Relaxed structures from a DFT study of Si on Al's site in a stack of amorphous Al2O3 between TaN(001) electrodes with 4.8 more O per nm²

They can include metastable forms and reference structures, such as a clean host or a free molecule. Learned potentials proposed many of the starting structures, and made any amorphous part.

A periodic cell (Al73N65O123SiTa65), relaxed in r2SCAN:
327
Lattice="11.2093 0 0 0 11.2093 0 0.498 0.6534 28.3626" pbc="T T T"
N 0.661 0.152 0.092
Ta 2.859 0.557 0.114
N 9.153 1.947 0.129
N 2.333 2.758 0.111
N 6.637 3.659 0.11
N 10.812 4.512 0.091
N 3.913 5.351 0.067
N 5.625 7.934 0.097
Ta 7.859 8.308 0.083
Ta 0.971 9.134 0.128
N 3.122 9.625 0.123
Ta 5.275 10.188 0.12
N 7.424 10.552 0.205
Ta 9.681 11.028 0.214
N 4.56 3.137 2.046
N 5.967 5.79 2.034
Ta 4.894 0.94 2.134
N 0.288 2.344 2.119
N 1.695 5.014 2.076
Ta 1.292 7.219 2.068
Ta 10.048 8.746 2.146
Ta 0.344 0.242 2.206
N 2.655 0.619 2.249
N 7.067 1.587 2.224
Ta 8.184 6.26 2.203
N 3.553 7.428 2.191
Ta 5.821 7.879 2.23
Ta 9.285 1.915 2.337
Ta 2.397 2.89 2.301
Ta 6.58 3.795 2.312
N 8.718 4.084 2.274
Ta 10.884 4.368 2.289
Ta 3.832 5.232 2.264
N 10.393 6.58 2.325
N 7.927 8.5 2.302
Ta 2.952 9.501 2.296
N 5.103 9.917 2.296
N 0.847 9.372 2.417
Ta 7.226 10.585 2.373
N 9.434 10.887 2.388
Ta 2.671 0.733 4.341
Ta 11.195 2.297 4.337
Ta 4.275 3.206 4.266
Ta 1.873 4.847 4.29
Ta 6.187 5.749 4.288
N 1.337 6.954 4.303
Ta 3.376 7.597 4.43
Ta 7.701 8.381 4.426
N 9.998 8.824 4.428
N 3.2 9.813 4.419
Ta 5.391 10.116 4.425
N 0.623 0.112 4.483
N 4.792 1.045 4.462
Ta 6.925 1.315 4.46
N 8.981 2.04 4.472
N 6.453 3.501 4.464
N 10.805 4.497 4.47
N 4.008 5.432 4.463
N 8.324 6.351 4.467
N 5.564 7.9 4.491
N 7.632 10.475 4.501
Ta 9.683 11.106 4.523
N 2.113 2.758 4.581
Ta 8.543 4.202 4.585
Ta 1.038 9.141 4.607
Ta 10.466 6.672 4.672
N 4.495 3.176 6.465
N 1.833 5.012 6.506
N 7.037 1.483 6.574
Ta 9.272 1.734 6.613
N 0.125 2.445 6.587
Ta 6.635 3.768 6.624
N 6.008 5.853 6.572
Ta 1.2 7.124 6.601
N 3.447 7.422 6.649
Ta 10.079 8.673 6.623
Ta 2.961 9.562 6.56
N 5.019 10.188 6.624
Ta 7.188 10.434 6.597
N 9.407 10.751 6.639
Ta 0.354 0.257 6.718
N 2.601 0.6 6.665
N 8.844 3.912 6.701
Ta 10.962 4.55 6.723
Ta 3.926 5.183 6.661
Ta 8.149 6.038 6.681
N 7.866 8.306 6.725
Ta 4.824 1.13 6.807
Ta 2.284 2.831 6.788
Ta 5.636 8.049 6.777
N 0.877 9.334 6.846
N 10.257 6.569 6.893
Ta 6.8 1.46 8.732
N 9.079 1.851 8.74
Ta 1.723 4.787 8.746
N 7.355 10.524 8.723
Ta 4.284 3.169 8.757
N 10.741 4.447 8.843
N 4.026 5.348 8.763
N 1.359 7.004 8.784
N 9.942 8.786 8.82
N 2.99 9.616 8.753
Ta 5.192 9.869 8.829
Ta 9.667 11.02 8.751
Ta 2.474 0.685 8.929
Ta 11.291 2.34 8.931
N 6.404 3.603 8.85
Ta 8.544 3.986 8.859
N 8.154 6.191 8.901
Ta 3.579 7.522 8.904
N 0.494 11.321 8.945
N 4.676 0.914 8.99
N 2.167 2.737 9.018
N 5.694 7.723 9.048
Ta 7.679 8.405 9.035
Ta 10.448 6.666 9.064
Ta 0.883 9.073 9.125
Ta 6.138 5.615 9.389
O 6.585 1.293 10.759
O 11.188 2.364 10.84
O 8.603 3.713 10.797
O 3.388 7.331 10.751
O 2.811 0.627 10.87
O 4.096 3.158 10.872
O 10.552 6.344 10.943
O 7.974 8.758 10.857
O 0.858 9.165 10.932
O 4.987 10.156 10.919
O 9.684 11.158 10.872
Al 4.76 0.807 10.951
O 1.813 4.773 10.975
O 6.144 5.341 11.188
Si 2.887 3.745 11.77
Al 8.873 9.892 11.815
Al 10.65 1.079 11.87
Al 0.644 5.814 11.949
Al 7.749 1.641 12.036
Al 9.619 3.837 12.214
Al 3.281 6.772 12.37
Al 4.259 9.489 12.377
Al 2.509 0.695 12.692
O 4.454 0.958 12.718
O 9.395 2.105 12.687
O 2.243 2.615 12.732
Al 6.739 4.64 12.723
O 1.536 7.158 12.732
Al 0.934 9.1 12.708
O 7.909 11.14 12.744
O 3.452 4.991 12.813
O 10.168 9.218 12.815
O 2.618 9.919 12.8
O 6.64 2.823 12.851
O 0.627 0.319 12.961
O 11.179 4.483 12.988
O 4.536 7.805 12.977
O 8.481 4.867 13.132
O 7.105 7.111 13.204
Al 5.464 1.905 13.813
Al 6.056 8.298 13.904
O 5.173 9.912 13.94
Al 8.459 6.412 13.985
O 5.745 4.905 14.198
Al 0.629 3.661 14.462
Al 3.991 4.537 14.516
O 10.025 7.109 14.47
Al 7.948 11.03 14.513
Al 9.943 9.001 14.575
O 7.904 9.181 14.579
O 0.61 9.275 14.645
O 2.683 0.441 14.728
O 6.635 1.018 14.838
O 4.266 2.748 14.792
Al 0.447 11.475 14.842
O 0.794 2.031 14.988
O 9.746 11.079 14.952
Al 3.906 10.384 15.136
O 2.252 4.12 15.158
Al 2.627 2.167 15.456
O 10.594 4.266 15.644
Al 6.065 5.999 15.56
O 3.975 6.084 15.567
O 7.841 6.16 15.595
O 5.815 7.844 15.639
Al 10.74 6.034 15.711
O 1.238 6.52 15.799
O 3.157 8.863 15.77
Al 1.486 8.32 15.874
Al 7.724 8.885 16.358
O 9.619 9.061 16.488
Al 6.319 0.724 16.57
Al 2.555 5.34 16.636
Al 4.258 7.736 16.626
O 7.679 10.722 16.598
O 4.794 11.02 16.576
O 0.384 11.172 16.657
Al 9.733 11.054 16.894
Al 9.702 3.466 17.035
O 8.095 4.076 17.122
O 2.539 1.883 17.22
O 9.902 6.379 17.198
O 9.656 1.718 17.278
O 3.967 4.253 17.343
O 6.073 5.509 17.261
O 6.222 2.075 17.541
Al 8.065 5.935 17.477
O 0.859 8.399 17.529
O 7.575 7.733 17.649
Al 10.347 7.982 17.734
Al 6.485 3.727 17.822
O 1.536 4.321 17.76
Al 1.556 0.514 17.887
O 3.162 6.833 17.863
O 4.964 8.791 17.974
O 2.609 10.448 18.338
Al 4.307 10.444 18.255
Al 2.975 3.254 18.417
O 10.196 3.954 18.702
Al 4.643 5.39 18.678
O 9.614 10.902 18.759
Al 1.858 7.684 18.866
Al 6.346 8.092 18.865
Al 10.011 1.434 19.019
Al 0.517 4.739 19.073
O 0.573 1.315 19.229
O 8.065 5.55 19.281
O 0.607 6.455 19.329
O 9.881 8.242 19.335
O 5.822 4.173 19.394
O 5.582 6.72 19.566
O 7.261 9.325 19.649
O 3.301 4.669 19.7
O 5.105 11.167 19.656
O 3.095 2.011 19.859
Al 9.013 9.687 20.024
Al 9.016 4.292 20.17
O 9.228 2.321 20.362
O 1.581 8.433 20.442
O 0.949 3.807 20.531
Al 6.591 5.506 20.523
Al 1.459 2.102 20.562
Al 11.049 7.654 20.602
Al 6.454 10.521 20.746
Al 4.376 1.172 20.998
O 8.184 10.995 21.06
O 10.072 5.35 21.269
O 7.6 4.254 21.36
Al 3.665 4.375 21.38
O 10.003 9.039 21.492
Al 8.722 1.292 21.715
O 4.973 5.522 21.703
O 5.927 0.677 21.83
O 7.685 6.852 21.818
O 5.885 9.159 21.852
Al 0.612 4.924 21.987
O 3.539 11.067 21.984
O 4.232 2.803 22.061
O 0.597 6.841 22.074
O 1.39 1.439 22.167
Al 1.762 8.195 22.327
O 10.161 0.611 22.537
O 2.368 4.946 22.533
Al 9.09 6.128 22.591
O 3.538 8.153 22.592
O 1.085 9.857 22.667
Al 6.879 8.023 22.834
Al 4.467 9.738 22.807
Al 10.532 10.082 22.756
O 7.717 2.077 22.941
Al 4.378 6.609 22.946
O 11.148 3.564 22.965
Al 7.444 3.807 23.029
Al 2.116 11.23 23.019
Al 11.195 1.858 23.315
Al 6.509 0.794 23.513
O 8.776 4.75 23.687
Al 4.538 3.047 23.829
O 5.832 7.028 23.83
O 9.817 7.178 23.869
O 5.985 4.129 23.956
O 7.805 8.834 24.062
O 5.619 10.35 24.073
O 1.589 7.841 24.334
O 5.135 1.525 24.415
O 3.883 5.714 24.389
O 3.19 10.315 24.364
O 1.077 0.815 24.537
Al 10.229 4.093 24.548
Al 2.304 4.924 24.523
O 10.343 9.799 24.501
O 9.98 2.313 24.624
O 2.88 3.182 24.553
O 0.485 5.256 24.57
O 7.79 11.44 24.674
Al 11.344 6.949 24.775
Al 5.547 5.547 25.085
Al 9.241 8.432 25.096
Al 7.009 9.941 25.287
Al 4.517 11.307 25.333
Al 2.5 8.942 25.359
Al 8.871 1.323 25.526
Al 2.081 2.002 25.577
Al 11.311 10.786 25.595
O 9.556 4.552 26.209
O 10.56 7.593 26.239
O 5.002 4.185 26.329
O 2.265 5.394 26.325
O 6.51 6.346 26.345
O 3.803 8.325 26.34
O 3.303 1.026 26.365
O 8.21 9.14 26.431
O 1.37 9.874 26.371
O 7.742 2.196 26.502
O 0.86 2.839 26.451
O 5.751 10.656 26.467
O 10.096 11.654 26.485
Ta 9.33 4.626 27.985
Ta 4.908 3.871 28.113
Ta 2.281 5.59 28.111
N 5.389 1.776 28.226
Ta 6.697 6.501 28.176
N 1.756 7.621 28.237
Ta 3.896 8.146 28.224
Ta 7.425 2.117 28.33
Ta 0.555 2.962 28.311
N 8.756 6.737 28.318
Ta 10.755 7.467 28.335
N 10.467 9.583 28.339

A periodic cell (Al73N65O123SiTa65), relaxed in r2SCAN:
327
Lattice="11.2093 0 0 0 11.2093 0 0.498 0.6534 28.3626" pbc="T T T"
N 0.654 0.143 0.083
Ta 2.847 0.57 0.103
N 9.144 1.934 0.115
N 2.335 2.758 0.11
N 6.631 3.654 0.109
N 10.814 4.502 0.096
N 3.895 5.338 0.087
N 5.587 7.931 0.069
Ta 7.814 8.294 0.087
Ta 0.963 9.123 0.126
N 3.114 9.628 0.123
Ta 5.275 10.174 0.112
N 7.427 10.545 0.195
Ta 9.673 11.003 0.207
N 4.555 3.129 2.043
N 5.981 5.82 2.045
Ta 4.892 0.935 2.127
N 0.293 2.35 2.084
N 1.703 5.001 2.136
Ta 8.204 6.283 2.136
Ta 1.279 7.214 2.062
Ta 10.046 8.787 2.148
Ta 0.349 0.241 2.198
N 2.652 0.607 2.227
N 7.062 1.56 2.234
N 3.539 7.415 2.184
Ta 5.811 7.921 2.197
Ta 9.288 1.919 2.307
Ta 2.401 2.879 2.308
Ta 6.56 3.796 2.306
N 8.7 4.082 2.261
Ta 10.848 4.355 2.278
Ta 3.864 5.233 2.275
N 10.393 6.592 2.297
Ta 2.947 9.483 2.293
N 5.078 9.937 2.303
N 7.935 8.48 2.354
N 0.851 9.37 2.416
Ta 7.222 10.545 2.354
N 9.428 10.907 2.405
Ta 2.675 0.767 4.327
Ta 11.194 2.291 4.298
Ta 4.256 3.22 4.269
Ta 6.195 5.748 4.293
N 1.341 6.964 4.288
N 4.793 1.064 4.446
N 6.439 3.498 4.441
N 10.797 4.484 4.416
Ta 1.887 4.863 4.387
N 8.318 6.374 4.412
Ta 3.383 7.614 4.42
N 9.987 8.831 4.442
N 3.184 9.837 4.409
Ta 5.376 10.128 4.435
N 0.636 0.119 4.462
Ta 6.932 1.322 4.473
N 8.986 2.039 4.466
N 4.011 5.459 4.456
N 5.562 7.902 4.467
Ta 7.675 8.406 4.489
N 7.629 10.494 4.475
Ta 9.694 11.108 4.546
N 2.1 2.772 4.607
Ta 8.546 4.216 4.576
Ta 10.458 6.673 4.642
Ta 1.035 9.149 4.609
N 4.451 3.191 6.485
N 2.608 0.595 6.609
N 7.043 1.511 6.585
Ta 9.282 1.743 6.639
N 11.286 2.461 6.563
Ta 6.62 3.786 6.574
Ta 10.857 4.639 6.589
N 1.783 5.005 6.611
Ta 3.946 5.198 6.637
N 6.023 5.87 6.59
Ta 8.174 6.088 6.643
Ta 1.207 7.136 6.579
Ta 10.092 8.736 6.621
Ta 2.981 9.578 6.558
N 5.032 10.209 6.637
Ta 7.186 10.462 6.579
N 9.39 10.778 6.649
Ta 0.361 0.247 6.683
N 8.802 3.924 6.713
N 3.445 7.427 6.651
N 7.869 8.332 6.733
Ta 4.819 1.151 6.796
Ta 2.208 2.776 6.809
Ta 5.63 8.058 6.763
N 0.898 9.344 6.842
N 10.264 6.661 6.902
Ta 6.838 1.469 8.737
N 9.127 1.885 8.741
N 1.344 7.036 8.749
N 3.012 9.649 8.734
N 7.355 10.545 8.717
Ta 4.25 3.17 8.782
N 6.43 3.627 8.783
N 10.839 4.528 8.754
Ta 1.803 4.744 8.822
N 4.027 5.362 8.77
N 9.963 8.812 8.822
Ta 9.683 11.038 8.75
Ta 2.516 0.775 8.911
Ta 0.193 2.434 8.936
Ta 8.583 4.026 8.878
N 8.175 6.22 8.868
Ta 3.567 7.538 8.921
Ta 5.193 9.906 8.857
N 0.515 11.404 8.893
N 4.718 0.939 8.973
N 5.688 7.738 9.035
Ta 7.679 8.423 9.028
Ta 10.488 6.729 9.124
Ta 0.917 9.146 9.13
Ta 6.17 5.631 9.39
N 2.227 2.809 9.654
O 6.644 1.328 10.749
O 8.767 3.903 10.747
O 3.352 7.343 10.733
O 7.981 8.759 10.85
O 2.849 0.614 10.875
O 11.176 2.403 10.86
O 4.28 3.013 10.925
O 0.885 9.245 10.927
O 5.035 10.233 10.897
O 9.698 11.148 10.864
Al 4.76 0.951 10.96
O 1.849 4.801 10.966
O 10.666 6.375 10.957
O 6.196 5.329 11.172
Si 2.665 3.306 11.309
Al 8.895 9.881 11.819
Al 10.652 1.088 11.856
Al 0.759 5.822 12.009
Al 7.718 1.584 12.118
Al 9.654 3.848 12.243
Al 3.329 6.832 12.397
Al 4.336 9.633 12.405
O 9.366 2.11 12.645
Al 2.504 0.653 12.7
O 4.486 0.896 12.747
O 2.224 2.528 12.655
O 1.549 7.259 12.734
Al 0.959 9.107 12.713
Al 6.722 4.67 12.764
O 10.178 9.191 12.809
O 2.653 9.941 12.815
O 7.906 11.1 12.764
O 6.638 2.827 12.852
O 3.424 5.177 12.881
O 4.608 7.917 12.884
O 11.209 4.497 13.006
O 0.606 11.496 12.954
O 8.486 4.835 13.164
O 7.085 7.028 13.22
Al 5.446 1.93 13.825
Al 6.08 8.29 13.891
Al 8.46 6.38 14.018
O 5.219 9.934 14.008
O 5.75 4.865 14.244
Al 3.944 4.572 14.417
Al 0.635 3.673 14.486
O 10.025 7.09 14.485
O 7.901 9.132 14.547
Al 7.915 10.99 14.544
Al 9.944 8.986 14.571
O 2.666 0.432 14.747
O 0.609 9.284 14.655
O 6.638 1.04 14.839
O 4.23 2.759 14.772
Al 0.448 11.463 14.84
O 9.728 11.06 14.949
O 0.789 2.028 14.966
O 2.245 4.114 15.182
Al 3.903 10.386 15.159
Al 2.623 2.171 15.461
Al 6.034 5.981 15.584
O 4.005 6.095 15.611
O 7.823 6.172 15.624
O 5.838 7.856 15.649
O 10.581 4.259 15.655
Al 10.749 6.027 15.732
O 1.246 6.512 15.804
O 3.158 8.858 15.779
Al 1.484 8.313 15.876
Al 7.672 8.816 16.326
O 9.596 9.045 16.477
Al 6.308 0.721 16.568
Al 2.58 5.326 16.639
Al 4.259 7.728 16.635
O 7.639 10.679 16.552
O 4.775 11.034 16.596
O 0.37 11.169 16.658
Al 9.72 11.03 16.883
Al 9.675 3.453 17.032
O 8.072 4.068 17.133
O 2.525 1.881 17.227
O 9.898 6.366 17.212
O 9.633 1.704 17.269
O 6.07 5.517 17.294
O 3.983 4.237 17.372
Al 8.052 5.925 17.495
O 0.844 8.387 17.53
O 6.226 2.058 17.562
O 7.578 7.724 17.675
Al 10.325 7.98 17.729
Al 6.452 3.72 17.826
O 1.544 4.321 17.766
Al 1.545 0.507 17.885
O 3.162 6.827 17.886
O 4.962 8.789 17.982
O 2.597 10.443 18.347
Al 4.296 10.439 18.264
Al 2.97 3.248 18.426
O 10.188 3.935 18.698
Al 4.634 5.393 18.7
O 9.591 10.891 18.75
Al 1.844 7.67 18.866
Al 6.339 8.086 18.876
Al 9.995 1.423 19.008
Al 0.507 4.728 19.066
O 0.557 1.301 19.229
O 8.065 5.541 19.297
O 0.598 6.44 19.343
O 9.877 8.238 19.337
O 5.814 4.168 19.412
O 5.577 6.719 19.591
O 3.289 4.665 19.716
O 7.252 9.321 19.659
O 5.095 11.161 19.666
O 3.085 2.003 19.866
Al 9.003 9.679 20.021
Al 9.011 4.276 20.17
O 9.22 2.31 20.361
O 1.569 8.423 20.444
O 0.934 3.794 20.529
Al 6.591 5.498 20.53
Al 1.445 2.09 20.557
Al 11.036 7.641 20.602
Al 6.447 10.517 20.748
Al 4.369 1.165 20.998
O 8.178 10.988 21.064
O 10.065 5.337 21.273
O 7.599 4.244 21.37
Al 3.662 4.365 21.387
O 9.991 9.027 21.494
Al 8.715 1.285 21.714
O 4.967 5.51 21.718
O 5.92 0.669 21.836
O 7.675 6.839 21.821
O 5.876 9.152 21.853
Al 0.603 4.914 21.977
O 3.532 11.06 21.985
O 4.229 2.793 22.066
O 0.588 6.832 22.082
O 1.38 1.432 22.166
Al 1.754 8.19 22.316
O 10.153 0.604 22.541
O 2.356 4.933 22.538
Al 9.079 6.111 22.59
O 3.529 8.149 22.591
O 1.076 9.85 22.666
Al 6.872 8.016 22.829
Al 4.46 9.732 22.803
Al 10.521 10.073 22.753
O 7.713 2.067 22.948
Al 4.371 6.607 22.946
O 11.143 3.559 22.97
Al 7.44 3.796 23.036
Al 2.106 11.222 23.013
Al 11.187 1.85 23.312
Al 6.505 0.784 23.515
O 8.77 4.739 23.694
Al 4.537 3.037 23.829
O 5.825 7.026 23.833
O 9.803 7.163 23.87
O 5.981 4.123 23.963
O 7.8 8.831 24.051
O 5.609 10.34 24.075
O 1.584 7.834 24.33
O 5.133 1.517 24.42
O 3.874 5.714 24.391
O 3.179 10.312 24.364
O 1.069 0.807 24.536
Al 10.226 4.084 24.548
Al 2.299 4.915 24.508
O 10.336 9.784 24.498
O 9.977 2.304 24.629
O 2.88 3.176 24.552
O 0.482 5.247 24.583
O 7.783 11.428 24.677
Al 11.339 6.942 24.756
Al 5.541 5.549 25.078
Al 9.229 8.421 25.09
Al 7.001 9.928 25.282
Al 4.511 11.298 25.328
Al 2.489 8.937 25.353
Al 8.865 1.311 25.523
Al 2.076 1.993 25.566
Al 11.303 10.775 25.587
O 9.551 4.541 26.21
O 10.567 7.581 26.232
O 4.994 4.177 26.326
O 2.269 5.382 26.325
O 6.491 6.342 26.349
O 3.791 8.32 26.337
O 3.295 1.019 26.361
O 0.86 2.834 26.443
O 8.195 9.116 26.423
O 1.358 9.863 26.37
O 7.733 2.187 26.499
O 5.744 10.651 26.464
O 10.087 11.636 26.482
Ta 9.313 4.627 27.981
Ta 4.909 3.845 28.102
Ta 2.281 5.579 28.103
N 5.386 1.76 28.219
Ta 6.699 6.502 28.18
N 1.754 7.607 28.233
Ta 3.893 8.147 28.215
Ta 7.426 2.11 28.327
Ta 0.539 2.944 28.299
N 8.761 6.726 28.259
Ta 10.755 7.445 28.309
N 10.443 9.539 28.344

A periodic cell (Al73N65O123SiTa65), relaxed in r2SCAN:
327
Lattice="11.2093 0 0 0 11.2093 0 0.498 0.6534 28.3626" pbc="T T T"
N 8.279 6.128 0.034
N 5.534 7.927 0.028
N 0.653 0.149 0.085
Ta 2.859 0.568 0.103
N 9.166 1.932 0.124
N 2.351 2.755 0.106
N 6.644 3.656 0.094
N 10.818 4.511 0.082
N 3.876 5.346 0.079
Ta 7.716 8.339 0.094
Ta 0.952 9.134 0.108
N 3.107 9.631 0.109
Ta 5.278 10.142 0.114
N 7.477 10.58 0.114
Ta 9.676 10.941 0.201
N 4.554 3.118 2.035
N 5.951 5.824 2.013
Ta 1.296 7.195 2.01
Ta 4.894 0.91 2.117
N 0.303 2.342 2.082
N 1.712 5.007 2.119
Ta 10.086 8.857 2.149
Ta 0.357 0.226 2.198
N 2.655 0.626 2.229
N 7.059 1.517 2.219
Ta 8.137 6.226 2.234
N 10.367 6.623 2.239
N 3.543 7.443 2.216
Ta 5.812 7.946 2.155
Ta 9.304 1.909 2.296
Ta 2.407 2.883 2.309
Ta 6.549 3.789 2.287
N 8.711 4.066 2.259
Ta 10.873 4.359 2.28
Ta 3.873 5.246 2.271
Ta 2.994 9.526 2.289
Ta 7.24 10.464 2.254
N 7.995 8.401 2.369
N 0.914 9.356 2.415
N 5.099 9.947 2.395
N 9.415 10.938 2.412
Ta 2.684 0.772 4.324
Ta 11.197 2.297 4.291
Ta 4.27 3.224 4.266
Ta 6.21 5.751 4.262
N 1.371 6.982 4.255
N 4.801 1.047 4.443
N 6.445 3.5 4.427
N 10.793 4.497 4.41
Ta 1.874 4.862 4.374
N 5.584 7.878 4.415
N 9.999 8.843 4.435
N 3.186 9.844 4.416
N 7.598 10.479 4.392
N 0.635 0.122 4.464
Ta 6.938 1.313 4.467
N 8.992 2.035 4.455
N 4.015 5.452 4.46
N 8.358 6.363 4.454
Ta 3.407 7.615 4.462
Ta 7.691 8.389 4.508
N 2.108 2.773 4.608
Ta 8.549 4.204 4.582
Ta 10.495 6.696 4.634
Ta 1.056 9.149 4.605
Ta 5.369 10.093 4.571
Ta 9.685 11.095 4.557
N 4.458 3.178 6.483
N 2.614 0.588 6.613
N 7.052 1.54 6.573
Ta 9.283 1.742 6.637
N 11.289 2.46 6.556
Ta 6.634 3.771 6.568
Ta 10.885 4.639 6.583
N 1.793 5.003 6.607
Ta 3.936 5.181 6.642
N 6.025 5.85 6.58
Ta 8.166 6.083 6.646
Ta 1.216 7.129 6.579
Ta 10.106 8.723 6.617
Ta 2.982 9.573 6.554
Ta 7.2 10.512 6.552
Ta 0.362 0.248 6.685
N 8.823 3.933 6.712
N 3.454 7.413 6.674
Ta 5.637 8.023 6.69
N 7.866 8.346 6.726
N 9.393 10.769 6.654
Ta 4.834 1.137 6.803
Ta 2.215 2.767 6.807
N 0.902 9.343 6.84
N 5.04 10.174 6.768
N 10.262 6.649 6.889
Ta 6.835 1.462 8.733
N 9.126 1.883 8.733
N 10.848 4.525 8.746
N 1.345 7.031 8.747
N 3.022 9.64 8.738
N 7.333 10.54 8.712
Ta 9.684 11.035 8.748
Ta 4.25 3.164 8.782
N 6.43 3.617 8.784
Ta 1.81 4.738 8.821
N 4.038 5.353 8.77
N 9.968 8.805 8.819
Ta 2.513 0.776 8.913
Ta 0.196 2.43 8.934
Ta 8.579 4.04 8.869
N 8.18 6.231 8.872
Ta 3.568 7.531 8.915
Ta 5.199 9.918 8.911
N 0.515 11.397 8.895
N 4.714 0.941 8.986
N 5.692 7.752 8.977
Ta 7.697 8.421 9.012
Ta 10.488 6.715 9.113
Ta 0.916 9.143 9.128
Ta 6.178 5.609 9.385
N 2.23 2.807 9.657
O 8.767 3.902 10.74
O 3.368 7.329 10.727
O 6.636 1.328 10.753
O 7.98 8.763 10.834
O 2.848 0.616 10.883
O 11.175 2.402 10.859
O 4.279 3.004 10.934
O 10.666 6.374 10.949
O 0.887 9.239 10.926
O 5.031 10.236 10.906
O 9.696 11.145 10.862
Al 4.751 0.993 10.97
O 1.852 4.801 10.967
O 6.197 5.325 11.17
Si 2.661 3.305 11.312
Al 8.892 9.878 11.817
Al 10.649 1.089 11.854
Al 0.755 5.822 12.004
Al 7.715 1.582 12.115
Al 9.65 3.848 12.237
Al 3.332 6.831 12.395
Al 4.33 9.649 12.424
O 9.361 2.109 12.643
Al 2.497 0.654 12.705
O 2.22 2.531 12.661
O 1.552 7.257 12.727
Al 0.957 9.103 12.712
O 4.484 0.893 12.754
Al 6.719 4.661 12.762
O 10.176 9.189 12.806
O 2.646 9.943 12.816
O 7.903 11.097 12.763
O 6.635 2.822 12.857
O 3.432 5.178 12.88
O 4.603 7.927 12.882
O 11.206 4.498 13.002
O 0.6 11.5 12.956
O 8.481 4.836 13.159
O 7.086 7.043 13.215
Al 5.446 1.925 13.835
Al 6.076 8.293 13.895
Al 8.455 6.383 14.013
O 5.216 9.938 14.019
O 5.752 4.868 14.244
Al 3.946 4.572 14.419
Al 0.635 3.672 14.479
O 10.024 7.089 14.479
Al 7.917 10.99 14.544
Al 9.944 8.984 14.571
O 7.901 9.134 14.55
O 2.667 0.434 14.749
O 0.607 9.281 14.653
O 6.64 1.036 14.845
O 4.231 2.76 14.775
Al 0.44 11.466 14.841
O 9.727 11.059 14.949
O 0.787 2.029 14.968
O 2.244 4.116 15.179
Al 3.901 10.391 15.172
Al 2.621 2.174 15.462
O 10.582 4.259 15.65
Al 6.033 5.982 15.585
O 4.003 6.097 15.611
O 7.821 6.181 15.621
Al 10.747 6.026 15.727
O 5.834 7.856 15.65
O 1.244 6.514 15.802
O 3.156 8.86 15.782
Al 1.483 8.314 15.876
Al 7.677 8.814 16.329
O 9.597 9.041 16.477
Al 6.314 0.718 16.575
Al 2.578 5.327 16.637
Al 4.257 7.728 16.637
O 7.645 10.678 16.559
O 4.778 11.038 16.604
O 0.368 11.168 16.658
Al 9.716 11.03 16.886
Al 9.676 3.453 17.027
O 8.074 4.071 17.124
O 2.522 1.882 17.226
O 9.898 6.364 17.21
O 9.631 1.704 17.265
O 6.07 5.514 17.292
O 3.981 4.237 17.369
Al 8.053 5.925 17.493
O 0.845 8.388 17.531
O 6.237 2.058 17.564
O 7.576 7.722 17.677
Al 10.329 7.977 17.729
Al 6.458 3.721 17.828
O 1.542 4.323 17.764
Al 1.544 0.508 17.885
O 3.159 6.827 17.886
O 4.958 8.789 17.984
O 2.596 10.444 18.346
Al 4.295 10.44 18.269
Al 2.968 3.25 18.425
O 10.188 3.929 18.695
Al 4.635 5.391 18.698
O 9.591 10.895 18.751
Al 1.843 7.669 18.867
Al 6.338 8.088 18.877
Al 9.995 1.43 19.006
Al 0.504 4.728 19.064
O 0.556 1.304 19.227
O 8.065 5.536 19.293
O 0.593 6.441 19.34
O 9.875 8.239 19.335
O 5.815 4.168 19.412
O 5.578 6.718 19.589
O 3.288 4.664 19.713
O 7.252 9.325 19.655
O 5.096 11.164 19.666
O 3.083 2.004 19.863
Al 9.003 9.68 20.02
Al 9.01 4.274 20.171
O 9.219 2.311 20.362
O 1.567 8.421 20.444
O 0.932 3.795 20.527
Al 6.59 5.498 20.53
Al 1.445 2.091 20.555
Al 11.033 7.639 20.603
Al 6.448 10.519 20.748
Al 4.37 1.167 20.996
O 8.179 10.987 21.067
O 10.063 5.339 21.271
O 7.599 4.245 21.372
Al 3.661 4.365 21.384
O 9.989 9.026 21.492
Al 8.716 1.284 21.715
O 4.965 5.512 21.714
O 5.921 0.671 21.835
O 7.674 6.839 21.817
O 5.875 9.153 21.848
Al 0.6 4.914 21.977
O 3.531 11.062 21.979
O 4.23 2.793 22.06
O 0.586 6.832 22.083
O 1.379 1.435 22.164
Al 1.752 8.191 22.317
O 10.152 0.604 22.546
O 2.354 4.931 22.534
Al 9.075 6.109 22.589
O 3.528 8.152 22.587
O 1.073 9.852 22.663
Al 6.873 8.018 22.825
Al 4.459 9.734 22.8
Al 10.518 10.071 22.752
O 7.716 2.065 22.948
Al 4.37 6.61 22.942
O 11.138 3.561 22.97
Al 7.441 3.793 23.036
Al 2.107 11.224 23.009
Al 11.187 1.855 23.312
Al 6.507 0.783 23.515
O 8.767 4.738 23.699
Al 4.539 3.034 23.822
O 5.826 7.026 23.826
O 9.798 7.16 23.871
O 5.979 4.122 23.955
O 7.802 8.833 24.046
O 5.61 10.341 24.07
O 1.584 7.838 24.326
O 5.135 1.517 24.418
O 3.874 5.715 24.385
O 3.179 10.316 24.359
O 1.071 0.81 24.531
O 2.882 3.17 24.543
Al 2.301 4.909 24.501
O 10.335 9.774 24.496
O 9.982 2.308 24.637
Al 10.223 4.089 24.557
O 0.482 5.247 24.581
Al 11.339 6.943 24.747
O 7.787 11.428 24.678
Al 5.545 5.551 25.067
Al 9.224 8.415 25.095
Al 6.996 9.927 25.278
Al 4.512 11.297 25.329
Al 2.497 8.935 25.352
Al 8.87 1.308 25.525
Al 2.08 1.992 25.564
Al 11.308 10.775 25.569
O 9.547 4.562 26.225
O 10.568 7.565 26.234
O 5.007 4.189 26.321
O 2.273 5.341 26.317
O 6.52 6.34 26.33
O 3.804 8.329 26.324
O 3.3 1.024 26.361
O 0.864 2.832 26.443
O 8.176 9.104 26.421
O 1.357 9.869 26.361
O 7.743 2.212 26.483
O 5.749 10.658 26.459
O 10.097 11.625 26.476
Ta 9.304 4.644 27.997
Ta 4.935 3.877 28.101
Ta 2.26 5.52 28.097
N 1.778 7.608 28.132
N 5.394 1.762 28.226
Ta 6.69 6.509 28.157
Ta 3.863 8.143 28.221
Ta 7.431 2.11 28.306
Ta 0.554 2.97 28.298
Ta 10.894 7.464 28.297
N 10.406 9.475 28.342
